Relaxed structures: Fm-3m Ir(100) on R-3m RbLaO2(10-14)

4 cells of Ir(100) on 1 of RbLaO2(10-14), with [001] along [1-210]; the film is strained by +1.6% and −2.9% in the plane and +0.7% along its normal. The learned potential PET-MAD placed the film on the substrate, for up to three pairs of terminations. DFT then relaxed up to 6 Å on each side of the interface, with the rest of the substrate held and the rest of the film rigid, and the same atoms of each slab alone.

The interface (Ir28La7O14Rb7), relaxed in r2SCAN+rVV10:
56
Lattice="3.7224 0 0 0 7.7844 0 0 0 44.8" pbc="T T F"
Rb 0.004 4.903 6.992
O 1.86 7.276 7.194
La 3.721 0.943 7.309
O 1.861 2.611 7.492
O 0.003 1.218 9.634
La 1.858 2.841 9.86
Rb 1.865 6.656 9.928
O 0 4.396 10.139
O 1.861 2.97 12.351
Rb 0 0.664 12.589
La 0 4.557 12.589
O 1.861 6.144 12.827
O 0 4.75 15.039
Rb 1.861 2.445 15.277
La 1.861 6.337 15.277
O 0 0.139 15.515
O 1.861 6.53 17.727
La 0 0.332 17.965
Rb 0 4.224 17.965
O 1.861 1.919 18.203
O 3.722 0.491 20.396
La 1.86 2.1 20.656
Rb 1.861 5.982 20.716
O 3.721 3.721 21.069
O 1.859 2.104 22.973
Rb 0.002 7.632 23.431
La 3.72 3.524 23.537
O 1.857 5.016 24.181
Ir 1.856 4.944 26.218
Ir 1.855 1.023 26.461
Ir 3.716 2.921 26.482
Ir 3.716 6.897 26.495
Ir 3.716 4.91 28.211
Ir 3.716 1.017 28.297
Ir 1.855 3.002 28.278
Ir 1.855 6.836 28.282
Ir 1.855 1.02 30.217
Ir 3.716 2.965 30.238
Ir 1.855 4.91 30.203
Ir 3.716 6.855 30.24
Ir 3.716 1.018 32.14
Ir 1.855 2.964 32.14
Ir 3.716 4.91 32.14
Ir 1.855 6.856 32.14
Ir 1.855 1.018 34.081
Ir 3.716 2.964 34.081
Ir 1.855 4.91 34.081
Ir 3.716 6.856 34.081
Ir 3.718 1.016 36.018
Ir 1.857 2.962 36.018
Ir 3.718 4.908 36.018
Ir 1.857 6.854 36.018
Ir 1.859 1.016 37.858
Ir 3.72 2.962 37.858
Ir 1.859 4.908 37.858
Ir 3.72 6.854 37.858

The strained slab of Fm-3m Ir(100) alone (Ir28), relaxed in r2SCAN+rVV10:
28
Lattice="3.7224 0 0 0 7.7844 0 0 0 25.6" pbc="T T F"
Ir 1.85 0.897 7.101
Ir 3.711 2.844 7.101
Ir 1.85 4.79 7.101
Ir 3.711 6.736 7.101
Ir 3.711 0.897 8.928
Ir 1.85 2.844 8.928
Ir 3.711 4.79 8.928
Ir 1.85 6.736 8.928
Ir 1.85 0.897 10.897
Ir 3.711 2.844 10.897
Ir 1.85 4.79 10.897
Ir 3.711 6.736 10.897
Ir 3.711 0.897 12.8
Ir 1.85 2.844 12.8
Ir 3.711 4.79 12.8
Ir 1.85 6.736 12.8
Ir 1.85 0.897 14.742
Ir 3.711 2.843 14.742
Ir 1.85 4.789 14.742
Ir 3.711 6.735 14.742
Ir 3.713 0.895 16.678
Ir 1.852 2.841 16.678
Ir 3.713 4.787 16.678
Ir 1.852 6.734 16.678
Ir 1.854 0.895 18.519
Ir 3.715 2.841 18.519
Ir 1.854 4.788 18.519
Ir 3.715 6.734 18.519
